Relaxed structures from a DFT study of Al substituting for Si at the (211) twin boundary in C11b MoSi2

They can include metastable forms and reference structures, such as a clean host or a free molecule. Learned potentials proposed many of the starting structures, and made any amorphous part.

A periodic cell (AlMo54Si107), relaxed in r2SCAN with the first 27 atoms held:
162
Lattice="9.3072 3.9741 0 -2.8638 7.9482 0 0 0 25.7905" pbc="T T T"
Si 2.416 1.408 0
Mo 4.375 2.888 0
Si -0.39 4.099 0
Si 6.769 4.099 0
Si 4.564 5.382 0
Mo -0.637 6.862 0
Mo 6.523 6.862 0
Si 1.757 8.073 0
Si 6.712 9.357 0
Si 1.405 5.664 1.226
Si 8.564 5.664 1.226
Si 3.553 9.638 1.226
Mo 1.447 3.079 1.564
Mo 3.594 7.053 1.564
Mo 5.742 11.027 1.564
Si 3.587 4.451 1.991
Si -1.425 8.425 1.991
Si 5.735 8.425 1.991
Si 3.587 4.451 23.8
Si -1.425 8.425 23.8
Si 5.735 8.425 23.8
Mo 1.447 3.079 24.226
Mo 3.594 7.053 24.226
Mo 5.742 11.027 24.226
Si 1.405 5.664 24.564
Si 8.564 5.664 24.564
Si 3.553 9.638 24.564
Si 3.615 1.919 2.444
Si -1.397 5.893 2.444
Si 5.762 5.893 2.444
Mo 5.719 3.321 2.941
Mo 0.708 7.295 2.942
Mo 7.868 7.295 2.941
Si 0.693 4.714 3.423
Si 7.852 4.713 3.422
Si 2.841 8.687 3.423
Si 0.725 2.185 3.845
Si 2.873 6.159 3.846
Si 5.02 10.132 3.846
Mo 2.866 3.579 4.328
Mo -2.145 7.553 4.327
Mo 5.013 7.553 4.327
Si 5.007 4.989 4.828
Si -0.004 8.964 4.828
Si 7.156 8.964 4.827
Si 5.02 2.45 5.252
Si 0.01 6.425 5.252
Si 7.168 6.424 5.25
Mo 0.004 3.845 5.746
Mo 7.162 3.843 5.744
Mo 2.152 7.818 5.749
Si 0 1.265 6.211
Si 2.148 5.239 6.214
Si 4.296 9.213 6.213
Si 2.15 2.708 6.683
Si 4.298 6.68 6.682
Si 6.447 10.654 6.678
Mo 4.296 4.1 7.14
Mo -0.715 8.076 7.14
Mo 6.442 8.075 7.138
Si -0.719 5.497 7.642
Si 6.438 5.495 7.638
Si 1.426 9.468 7.642
Si -0.708 2.957 8.064
Si 6.451 2.954 8.065
Si 1.44 6.928 8.071
Mo 8.589 4.363 8.547
Mo 1.436 4.367 8.558
Mo 3.581 8.339 8.565
Si 1.423 1.791 9.043
Si 5.725 9.737 9.044
Si 3.573 5.759 9.052
Si 3.606 3.228 9.472
Si -1.405 7.21 9.471
Si 5.756 7.206 9.468
Mo -1.42 4.625 9.939
Mo 5.74 4.624 9.942
Mo 0.727 8.596 9.952
Si 7.846 6.028 10.438
Si 0.68 6.03 10.477
Si 2.835 10.001 10.454
Si 0.714 3.492 10.899
Si 7.869 3.496 10.896
Si 2.87 7.47 10.912
Mo 0.661 0.913 11.304
Mo 2.86 4.855 11.333
Mo 5.018 8.842 11.327
Si 2.89 2.266 11.67
Si -2.104 6.265 11.655
Si 5.056 6.252 11.665
Si -0.263 2.562 12.895
Si 4.695 3.821 12.896
Mo -0.073 5.034 12.895
Mo 7.08 5.059 12.895
Si 1.891 6.529 12.895
Al -0.299 7.826 12.896
Si 6.857 7.828 12.896
Mo 2.129 9.053 12.895
Si 4.058 10.513 12.895
Si 2.888 2.266 14.121
Si -2.105 6.265 14.136
Si 5.055 6.251 14.125
Mo 0.66 0.913 14.486
Mo 2.859 4.854 14.457
Mo 5.017 8.842 14.463
Si 0.713 3.492 14.892
Si 7.869 3.496 14.895
Si 2.87 7.47 14.879
Si 0.679 6.03 15.314
Si 2.833 10.001 15.337
Si 7.845 6.028 15.353
Mo 5.739 4.624 15.848
Mo 0.726 8.595 15.838
Mo -1.421 4.625 15.851
Si 3.605 3.228 16.318
Si -1.406 7.21 16.32
Si 5.756 7.206 16.322
Si 1.422 1.79 16.748
Si 3.572 5.759 16.738
Si 5.724 9.736 16.747
Mo 1.435 4.367 17.233
Mo 8.588 4.362 17.244
Mo 3.58 8.339 17.225
Si -0.709 2.957 17.727
Si 6.45 2.954 17.726
Si 1.439 6.927 17.719
Si -0.72 5.497 18.149
Si 1.425 9.468 18.148
Si 6.438 5.495 18.152
Mo 4.295 4.1 18.65
Mo -0.715 8.076 18.651
Mo 6.441 8.075 18.653
Si 2.15 2.708 19.108
Si 4.298 6.68 19.109
Si 6.446 10.654 19.112
Si -0.001 1.265 19.579
Si 2.148 5.239 19.576
Si 4.295 9.212 19.577
Mo 0.003 3.845 20.044
Mo 7.161 3.843 20.046
Mo 2.152 7.818 20.041
Si 5.02 2.45 20.538
Si 0.009 6.425 20.539
Si 7.168 6.424 20.54
Si 5.007 4.989 20.963
Si -0.004 8.964 20.962
Si 7.155 8.964 20.964
Mo 2.866 3.579 21.463
Mo -2.145 7.553 21.464
Mo 5.013 7.553 21.463
Si 0.725 2.185 21.945
Si 2.872 6.158 21.944
Si 5.02 10.132 21.945
Si 0.693 4.714 22.367
Si 7.852 4.713 22.368
Si 2.841 8.687 22.367
Mo 5.719 3.321 22.849
Mo 0.708 7.295 22.848
Mo 7.868 7.295 22.849
Si 3.615 1.919 23.346
Si -1.397 5.893 23.346
Si 5.762 5.893 23.346

A periodic cell (AlMo54Si107), relaxed in r2SCAN with the first 27 atoms held:
162
Lattice="9.3072 3.9741 0 -2.8638 7.9482 0 0 0 25.7905" pbc="T T T"
Si 2.416 1.408 0
Mo 4.375 2.888 0
Si -0.39 4.099 0
Si 6.769 4.099 0
Si 4.564 5.382 0
Mo -0.637 6.862 0
Mo 6.523 6.862 0
Si 1.757 8.073 0
Si 6.712 9.357 0
Si 1.405 5.664 1.226
Si 8.564 5.664 1.226
Si 3.553 9.638 1.226
Mo 1.447 3.079 1.564
Mo 3.594 7.053 1.564
Mo 5.742 11.027 1.564
Si 3.587 4.451 1.991
Si -1.425 8.425 1.991
Si 5.735 8.425 1.991
Si 3.587 4.451 23.8
Si -1.425 8.425 23.8
Si 5.735 8.425 23.8
Mo 1.447 3.079 24.226
Mo 3.594 7.053 24.226
Mo 5.742 11.027 24.226
Si 1.405 5.664 24.564
Si 8.564 5.664 24.564
Si 3.553 9.638 24.564
Si 3.614 1.92 2.446
Si -1.397 5.894 2.446
Si 5.762 5.894 2.446
Mo 5.72 3.322 2.94
Mo 0.708 7.296 2.941
Mo 7.867 7.296 2.939
Si 0.693 4.715 3.425
Si 7.853 4.714 3.423
Si 2.841 8.688 3.425
Si 0.724 2.186 3.847
Si 2.872 6.159 3.846
Si 5.021 10.133 3.846
Mo 2.866 3.58 4.325
Mo -2.147 7.554 4.324
Mo 5.013 7.553 4.326
Si 5.007 4.992 4.828
Si -0.005 8.966 4.827
Si 7.156 8.965 4.829
Si 5.019 2.453 5.252
Si 0.007 6.424 5.255
Si 7.168 6.425 5.252
Mo -0.001 3.845 5.743
Mo 7.164 3.845 5.745
Mo 2.15 7.819 5.748
Si -0.001 1.267 6.212
Si 2.147 5.242 6.214
Si 4.295 9.214 6.213
Si 2.147 2.71 6.685
Si 4.296 6.681 6.685
Si 6.449 10.652 6.679
Mo 4.299 4.105 7.136
Mo -0.72 8.078 7.131
Mo 6.442 8.075 7.134
Si 6.436 5.496 7.64
Si 1.426 9.477 7.632
Si -0.712 5.493 7.66
Si -0.711 2.954 8.067
Si 6.45 2.957 8.064
Si 1.43 6.933 8.083
Mo 1.44 4.341 8.536
Mo 8.592 4.362 8.56
Mo 3.581 8.344 8.559
Si 1.423 1.795 9.049
Si 5.716 9.736 9.046
Si 3.551 5.758 9.06
Si 3.606 3.235 9.468
Si -1.404 7.215 9.455
Si 5.748 7.204 9.464
Mo 5.74 4.625 9.946
Mo 0.728 8.641 9.934
Mo -1.462 4.593 9.95
Si 7.841 6.022 10.447
Si 2.832 10.005 10.446
Al 0.659 6.064 10.489
Si 0.709 3.516 10.898
Si 7.873 3.492 10.902
Si 2.846 7.476 10.899
Mo 0.7 0.896 11.329
Mo 4.991 8.841 11.33
Mo 2.882 4.847 11.358
Si 2.891 2.289 11.669
Si -2.089 6.255 11.655
Si 5.045 6.256 11.66
Si -0.263 2.558 12.895
Si 4.693 3.839 12.894
Mo -0.084 5.04 12.941
Mo 7.083 5.052 12.901
Si 1.883 6.525 12.889
Si -0.315 7.812 12.883
Si 6.841 7.816 12.864
Mo 2.072 9.029 12.909
Si 4.032 10.508 12.891
Si 2.903 2.28 14.127
Si -2.114 6.245 14.123
Si 5.048 6.249 14.122
Mo 0.712 0.885 14.46
Mo 2.855 4.862 14.473
Mo 5.005 8.834 14.458
Si 0.714 3.486 14.892
Si 7.874 3.489 14.884
Si 2.86 7.463 14.884
Si 0.688 6.022 15.345
Si 7.847 6.021 15.34
Si 2.835 9.995 15.339
Mo 5.742 4.62 15.844
Mo 0.731 8.596 15.849
Mo -1.418 4.621 15.852
Si 3.609 3.228 16.323
Si -1.402 7.201 16.32
Si 5.757 7.203 16.318
Si 1.43 1.782 16.743
Si 3.577 5.758 16.744
Si 5.725 9.73 16.741
Mo 1.435 4.361 17.233
Mo 8.595 4.362 17.227
Mo 3.584 8.337 17.228
Si -0.706 2.951 17.725
Si 6.454 2.952 17.724
Si 1.442 6.926 17.726
Si 6.44 5.492 18.149
Si -0.72 5.492 18.151
Si 1.429 9.466 18.151
Mo 4.298 4.098 18.651
Mo -0.715 8.072 18.651
Mo 6.444 8.071 18.651
Si 2.153 2.703 19.111
Si 4.301 6.678 19.11
Si 6.448 10.651 19.11
Si 0.002 1.262 19.577
Si 2.15 5.236 19.578
Si 4.298 9.21 19.576
Mo 0.005 3.841 20.043
Mo 7.165 3.842 20.041
Mo 2.154 7.816 20.042
Si 5.022 2.448 20.539
Si 0.011 6.422 20.539
Si 7.17 6.422 20.539
Si 5.009 4.988 20.964
Si -0.003 8.962 20.963
Si 7.156 8.962 20.963
Mo 2.867 3.578 21.463
Mo -2.145 7.552 21.462
Mo 5.015 7.552 21.463
Si 0.726 2.183 21.945
Si 2.874 6.157 21.945
Si 5.021 10.131 21.945
Si 0.694 4.712 22.367
Si 7.854 4.712 22.367
Si 2.842 8.686 22.367
Mo 5.721 3.32 22.847
Mo 0.709 7.294 22.847
Mo 7.868 7.294 22.847
Si 3.616 1.919 23.347
Si -1.396 5.893 23.347
Si 5.763 5.893 23.347

A periodic cell (AlMo54Si107), relaxed in r2SCAN with the first 27 atoms held:
162
Lattice="9.3072 3.9741 0 -2.8638 7.9482 0 0 0 25.7905" pbc="T T T"
Si 2.416 1.408 0
Mo 4.375 2.888 0
Si -0.39 4.099 0
Si 6.769 4.099 0
Si 4.564 5.382 0
Mo -0.637 6.862 0
Mo 6.523 6.862 0
Si 1.757 8.073 0
Si 6.712 9.357 0
Si 1.405 5.664 1.226
Si 8.564 5.664 1.226
Si 3.553 9.638 1.226
Mo 1.447 3.079 1.564
Mo 3.594 7.053 1.564
Mo 5.742 11.027 1.564
Si 3.587 4.451 1.991
Si -1.425 8.425 1.991
Si 5.735 8.425 1.991
Si 3.587 4.451 23.8
Si -1.425 8.425 23.8
Si 5.735 8.425 23.8
Mo 1.447 3.079 24.226
Mo 3.594 7.053 24.226
Mo 5.742 11.027 24.226
Si 1.405 5.664 24.564
Si 8.564 5.664 24.564
Si 3.553 9.638 24.564
Si 3.61 1.919 2.445
Si -1.401 5.893 2.445
Si 5.758 5.893 2.445
Mo 5.714 3.32 2.94
Mo 0.703 7.294 2.941
Mo 7.862 7.294 2.94
Si 0.687 4.713 3.422
Si 7.846 4.713 3.422
Si 2.835 8.687 3.422
Si 0.718 2.184 3.845
Si 2.865 6.158 3.845
Si 5.013 10.132 3.844
Mo 2.858 3.579 4.327
Mo -2.155 7.552 4.325
Mo 5.005 7.553 4.326
Si 4.997 4.989 4.826
Si -0.015 8.964 4.827
Si 7.146 8.963 4.826
Si 5.009 2.449 5.25
Si -0.002 6.424 5.252
Si 7.158 6.423 5.25
Mo -0.01 3.843 5.743
Mo 7.148 3.842 5.743
Mo 2.139 7.817 5.744
Si -0.014 1.264 6.213
Si 2.132 5.24 6.212
Si 4.282 9.214 6.212
Si 2.133 2.703 6.683
Si 4.282 6.681 6.679
Si 6.431 10.653 6.676
Mo 4.279 4.1 7.14
Mo -0.736 8.074 7.134
Mo 6.429 8.074 7.137
Si -0.738 5.493 7.636
Si 6.421 5.494 7.637
Si 1.411 9.468 7.635
Si -0.722 2.952 8.063
Si 6.431 2.954 8.068
Si 1.418 6.934 8.074
Mo 8.568 4.362 8.546
Mo 1.41 4.366 8.55
Mo 3.566 8.343 8.553
Si 3.553 5.768 9.039
Si 5.7 9.733 9.043
Si 1.413 1.78 9.07
Si 3.575 3.238 9.463
Si -1.433 7.2 9.461
Si 5.731 7.206 9.465
Mo -1.443 4.617 9.949
Mo 0.711 8.561 9.923
Mo 5.715 4.625 9.951
Si 0.663 6.027 10.443
Si 7.822 6.025 10.437
Si 2.782 9.994 10.465
Si 0.703 3.501 10.899
Si 7.844 3.492 10.892
Si 2.839 7.471 10.903
Mo 0.633 0.859 11.319
Mo 2.831 4.912 11.314
Mo 4.975 8.842 11.323
Al 2.86 2.308 11.692
Si -2.143 6.252 11.66
Si 5.022 6.264 11.661
Si -0.311 7.844 12.804
Si -0.257 2.561 12.892
Si 4.681 3.847 12.854
Mo -0.081 5.063 12.898
Mo 7.072 5.062 12.899
Si 1.881 6.541 12.915
Si 6.838 7.821 12.856
Mo 2.095 9.021 12.928
Si 4.034 10.515 12.9
Si -2.08 6.262 14.121
Si 5.061 6.252 14.124
Si 2.961 2.263 14.185
Mo 0.743 0.896 14.446
Mo 2.872 4.861 14.464
Mo 5.025 8.843 14.455
Si 0.729 3.494 14.878
Si 7.895 3.499 14.88
Si 2.882 7.466 14.889
Si 0.706 6.023 15.349
Si 7.863 6.026 15.331
Si 2.852 9.999 15.343
Mo -1.399 4.626 15.847
Mo 5.759 4.625 15.849
Mo 0.756 8.592 15.877
Si 3.63 3.236 16.339
Si -1.381 7.208 16.316
Si 5.775 7.208 16.316
Si 1.448 1.787 16.743
Si 3.594 5.761 16.743
Si 5.742 9.736 16.737
Mo 1.452 4.364 17.231
Mo 8.614 4.368 17.22
Mo 3.604 8.339 17.23
Si -0.691 2.956 17.722
Si 6.471 2.956 17.725
Si 1.46 6.925 17.734
Si -0.707 5.495 18.149
Si 6.454 5.497 18.148
Si 1.446 9.469 18.158
Mo 6.459 8.075 18.65
Mo 4.312 4.102 18.656
Mo -0.703 8.074 18.655
Si 2.165 2.705 19.113
Si 4.314 6.681 19.111
Si 6.461 10.655 19.108
Si 0.013 1.265 19.576
Si 2.161 5.237 19.58
Si 4.31 9.213 19.578
Mo 0.016 3.844 20.042
Mo 7.177 3.845 20.04
Mo 2.165 7.818 20.045
Si 5.032 2.451 20.541
Si 0.019 6.424 20.539
Si 7.179 6.426 20.538
Si 5.018 4.991 20.966
Si 0.005 8.963 20.965
Si 7.165 8.964 20.963
Mo 2.874 3.579 21.464
Mo -2.138 7.553 21.464
Mo 5.022 7.554 21.463
Si 0.731 2.184 21.945
Si 2.88 6.158 21.946
Si 5.028 10.133 21.945
Si 0.699 4.713 22.367
Si 7.859 4.714 22.367
Si 2.847 8.688 22.368
Mo 5.726 3.322 22.848
Mo 0.713 7.296 22.848
Mo 7.873 7.296 22.848
Si 3.619 1.919 23.349
Si -1.393 5.894 23.347
Si 5.767 5.894 23.348

A periodic cell (AlMo54Si107), relaxed in r2SCAN with the first 27 atoms held:
162
Lattice="9.3072 3.9741 0 -2.8638 7.9482 0 0 0 25.7905" pbc="T T T"
Si 2.416 1.408 0
Mo 4.375 2.888 0
Si -0.39 4.099 0
Si 6.769 4.099 0
Si 4.564 5.382 0
Mo -0.637 6.862 0
Mo 6.523 6.862 0
Si 1.757 8.073 0
Si 6.712 9.357 0
Si 1.405 5.664 1.226
Si 8.564 5.664 1.226
Si 3.553 9.638 1.226
Mo 1.447 3.079 1.564
Mo 3.594 7.053 1.564
Mo 5.742 11.027 1.564
Si 3.587 4.451 1.991
Si -1.425 8.425 1.991
Si 5.735 8.425 1.991
Si 3.587 4.451 23.8
Si -1.425 8.425 23.8
Si 5.735 8.425 23.8
Mo 1.447 3.079 24.226
Mo 3.594 7.053 24.226
Mo 5.742 11.027 24.226
Si 1.405 5.664 24.564
Si 8.564 5.664 24.564
Si 3.553 9.638 24.564
Si 3.613 1.919 2.446
Si -1.399 5.894 2.448
Si 5.761 5.893 2.447
Mo 5.718 3.321 2.939
Mo 0.707 7.295 2.938
Mo 7.866 7.295 2.94
Si 0.691 4.713 3.424
Si 7.851 4.713 3.424
Si 2.839 8.687 3.425
Si 0.722 2.184 3.846
Si 2.87 6.158 3.848
Si 5.018 10.133 3.848
Mo 2.864 3.58 4.324
Mo -2.151 7.552 4.323
Mo 5.011 7.552 4.325
Si 5.004 4.989 4.829
Si -0.008 8.966 4.827
Si 7.149 8.966 4.831
Si 0.005 6.423 5.25
Si 5.017 2.45 5.252
Si 7.163 6.423 5.252
Mo -0.003 3.846 5.746
Mo 7.157 3.841 5.742
Mo 2.15 7.816 5.748
Si -0.006 1.268 6.213
Si 2.141 5.24 6.218
Si 4.292 9.214 6.214
Si 2.145 2.704 6.682
Si 4.289 6.678 6.679
Si 6.45 10.659 6.7
Mo 4.289 4.103 7.139
Mo -0.711 8.091 7.103
Mo 6.431 8.069 7.136
Si -0.729 5.478 7.64
Si 6.431 5.494 7.641
Si 1.42 9.472 7.639
Si -0.716 2.95 8.069
Si 6.441 2.953 8.064
Si 1.408 6.932 8.079
Mo 8.55 4.382 8.546
Mo 1.428 4.354 8.562
Mo 3.572 8.337 8.559
Si 3.56 5.758 9.046
Si 1.416 1.761 9.058
Si 5.712 9.726 9.054
Al -1.414 7.18 9.449
Si 3.595 3.228 9.467
Si 5.738 7.197 9.466
Mo -1.436 4.588 9.973
Mo 5.724 4.619 9.96
Mo 0.75 8.619 9.967
Si 7.833 6.019 10.449
Si 2.827 10 10.443
Si 0.67 6.016 10.457
Si 0.704 3.484 10.906
Si 7.881 3.494 10.894
Si 2.851 7.465 10.904
Mo 2.839 4.867 11.332
Mo 4.98 8.831 11.333
Mo 0.684 0.913 11.361
Si 2.884 2.289 11.668
Si -2.126 6.248 11.666
Si 5.029 6.253 11.666
Si -0.266 2.561 12.909
Si 4.693 3.843 12.87
Mo -0.073 5.05 12.913
Mo 7.081 5.054 12.901
Si 1.879 6.537 12.9
Si -0.321 7.821 12.852
Si 6.842 7.819 12.858
Mo 2.072 9.031 12.903
Si 4.034 10.511 12.891
Si 2.906 2.275 14.124
Si -2.096 6.256 14.124
Si 5.059 6.254 14.123
Mo 0.719 0.888 14.47
Mo 2.867 4.864 14.459
Mo 5.016 8.839 14.456
Si 0.723 3.494 14.888
Si 7.881 3.492 14.883
Si 2.871 7.468 14.883
Si 0.693 6.025 15.341
Si 7.855 6.024 15.341
Si 2.842 9.999 15.336
Mo 5.75 4.624 15.846
Mo 0.74 8.598 15.849
Mo -1.41 4.625 15.85
Si 3.617 3.231 16.318
Si -1.394 7.205 16.321
Si 5.765 7.206 16.318
Si 1.437 1.786 16.744
Si 3.585 5.76 16.74
Si 5.733 9.735 16.74
Mo 1.444 4.366 17.228
Mo 8.601 4.365 17.229
Mo 3.592 8.339 17.225
Si -0.7 2.954 17.725
Si 6.46 2.955 17.723
Si 1.449 6.929 17.724
Si -0.713 5.495 18.15
Si 6.446 5.495 18.148
Si 1.435 9.469 18.149
Mo 4.303 4.101 18.65
Mo -0.708 8.074 18.651
Mo 6.45 8.074 18.65
Si 2.159 2.706 19.11
Si 4.306 6.68 19.109
Si 6.454 10.654 19.11
Si 0.007 1.264 19.577
Si 2.155 5.238 19.577
Si 4.303 9.212 19.576
Mo 0.01 3.844 20.041
Mo 7.169 3.843 20.041
Mo 2.158 7.818 20.041
Si 5.026 2.45 20.538
Si 0.015 6.424 20.539
Si 7.174 6.424 20.538
Si 5.012 4.99 20.963
Si 0.001 8.964 20.963
Si 7.16 8.964 20.963
Mo 2.87 3.579 21.462
Mo -2.141 7.553 21.462
Mo 5.018 7.553 21.462
Si 0.728 2.184 21.945
Si 2.876 6.158 21.945
Si 5.024 10.132 21.944
Si 0.696 4.713 22.367
Si 7.856 4.713 22.367
Si 2.844 8.687 22.367
Mo 5.723 3.321 22.847
Mo 0.711 7.295 22.847
Mo 7.87 7.295 22.847
Si 3.617 1.92 23.347
Si -1.394 5.894 23.347
Si 5.765 5.894 23.347

A periodic cell (AlMo54Si107), relaxed in r2SCAN with the first 27 atoms held:
162
Lattice="9.3072 3.9741 0 -2.8638 7.9482 0 0 0 25.7905" pbc="T T T"
Si 2.416 1.408 0
Mo 4.375 2.888 0
Si -0.39 4.099 0
Si 6.769 4.099 0
Si 4.564 5.382 0
Mo -0.637 6.862 0
Mo 6.523 6.862 0
Si 1.757 8.073 0
Si 6.712 9.357 0
Si 1.405 5.664 1.226
Si 8.564 5.664 1.226
Si 3.553 9.638 1.226
Mo 1.447 3.079 1.564
Mo 3.594 7.053 1.564
Mo 5.742 11.027 1.564
Si 3.587 4.451 1.991
Si -1.425 8.425 1.991
Si 5.735 8.425 1.991
Si 3.587 4.451 23.8
Si -1.425 8.425 23.8
Si 5.735 8.425 23.8
Mo 1.447 3.079 24.226
Mo 3.594 7.053 24.226
Mo 5.742 11.027 24.226
Si 1.405 5.664 24.564
Si 8.564 5.664 24.564
Si 3.553 9.638 24.564
Si 3.617 1.92 2.445
Si -1.395 5.894 2.445
Si 5.764 5.894 2.445
Mo 5.723 3.322 2.94
Mo 0.711 7.296 2.939
Mo 7.871 7.296 2.94
Si 0.697 4.715 3.424
Si 7.856 4.715 3.424
Si 2.845 8.688 3.425
Si 0.729 2.185 3.846
Si 2.876 6.159 3.847
Si 5.025 10.134 3.846
Mo 2.871 3.58 4.326
Mo -2.141 7.554 4.325
Mo 5.019 7.554 4.325
Si 5.013 4.991 4.827
Si 0.002 8.965 4.827
Si 7.161 8.965 4.829
Si 5.027 2.452 5.252
Si 0.016 6.426 5.253
Si 7.175 6.426 5.253
Mo 0.011 3.845 5.744
Mo 7.171 3.847 5.744
Mo 2.157 7.819 5.746
Si 0.008 1.267 6.214
Si 2.153 5.243 6.218
Si 4.304 9.217 6.214
Si 2.158 2.708 6.68
Si 4.308 6.68 6.679
Si 6.456 10.656 6.679
Mo 4.304 4.105 7.138
Mo -0.708 8.075 7.133
Mo 6.455 8.075 7.14
Si -0.707 5.499 7.64
Si 6.446 5.498 7.645
Si 1.435 9.475 7.637
Si -0.7 2.957 8.064
Si 6.462 2.957 8.065
Si 1.459 6.938 8.088
Mo 3.606 8.359 8.528
Mo 1.439 4.364 8.557
Mo 8.604 4.371 8.559
Si 1.438 1.791 9.047
Si 5.736 9.742 9.045
Si 3.586 5.747 9.052
Si 3.618 3.227 9.472
Si -1.398 7.207 9.464
Si 5.751 7.213 9.48
Mo -1.404 4.627 9.943
Mo 5.757 4.612 9.948
Mo 0.7 8.617 9.932
Si 7.852 6.026 10.443
Si 0.699 6.026 10.456
Si 2.841 9.973 10.458
Si 0.719 3.494 10.903
Si 7.881 3.493 10.904
Al 2.888 7.452 10.879
Mo 0.709 0.892 11.332
Mo 2.863 4.834 11.348
Mo 5.06 8.864 11.347
Si 2.906 2.281 11.668
Si 5.061 6.25 11.664
Si -2.096 6.259 11.659
Si -0.266 2.558 12.886
Si 4.686 3.836 12.921
Mo -0.083 5.049 12.91
Mo 7.073 5.059 12.902
Si 1.88 6.535 12.89
Si -0.318 7.821 12.886
Si 6.843 7.813 12.924
Mo 2.048 9.052 12.938
Si 4.023 10.509 12.884
Si 2.888 2.279 14.134
Si -2.126 6.252 14.123
Si 5.025 6.251 14.131
Mo 0.694 0.887 14.46
Mo 2.839 4.862 14.475
Mo 4.989 8.839 14.466
Si 0.7 3.489 14.889
Si 7.856 3.491 14.886
Si 2.843 7.469 14.889
Si 0.674 6.023 15.345
Si 7.832 6.022 15.341
Si 2.818 9.999 15.342
Mo -1.434 4.62 15.842
Mo 5.728 4.623 15.847
Mo 0.713 8.595 15.857
Si 3.594 3.229 16.328
Si -1.417 7.203 16.322
Si 5.741 7.204 16.324
Si 1.415 1.783 16.744
Si 3.562 5.759 16.748
Si 5.709 9.732 16.743
Mo 1.42 4.362 17.233
Mo 8.582 4.362 17.229
Mo 3.57 8.337 17.233
Si -0.719 2.953 17.725
Si 6.441 2.953 17.726
Si 1.429 6.927 17.728
Si -0.732 5.493 18.152
Si 6.429 5.493 18.152
Si 1.416 9.467 18.154
Mo 4.286 4.099 18.653
Mo -0.727 8.072 18.653
Mo 6.434 8.073 18.651
Si 2.142 2.704 19.113
Si 4.29 6.678 19.112
Si 6.438 10.652 19.111
Si -0.008 1.263 19.578
Si 2.14 5.237 19.579
Si 4.288 9.211 19.579
Mo -0.004 3.842 20.043
Mo 7.156 3.842 20.043
Mo 2.145 7.816 20.044
Si 5.015 2.449 20.541
Si 0.003 6.423 20.54
Si 7.162 6.423 20.54
Si 5.002 4.989 20.965
Si -0.01 8.962 20.965
Si 7.149 8.963 20.964
Mo 2.861 3.578 21.463
Mo -2.151 7.552 21.463
Mo 5.009 7.552 21.463
Si 0.721 2.183 21.946
Si 2.869 6.157 21.946
Si 5.016 10.132 21.946
Si 0.69 4.712 22.368
Si 7.849 4.712 22.368
Si 2.838 8.686 22.368
Mo 5.717 3.32 22.848
Mo 0.705 7.294 22.848
Mo 7.865 7.294 22.848
Si 3.613 1.919 23.347
Si -1.399 5.893 23.347
Si 5.761 5.893 23.347
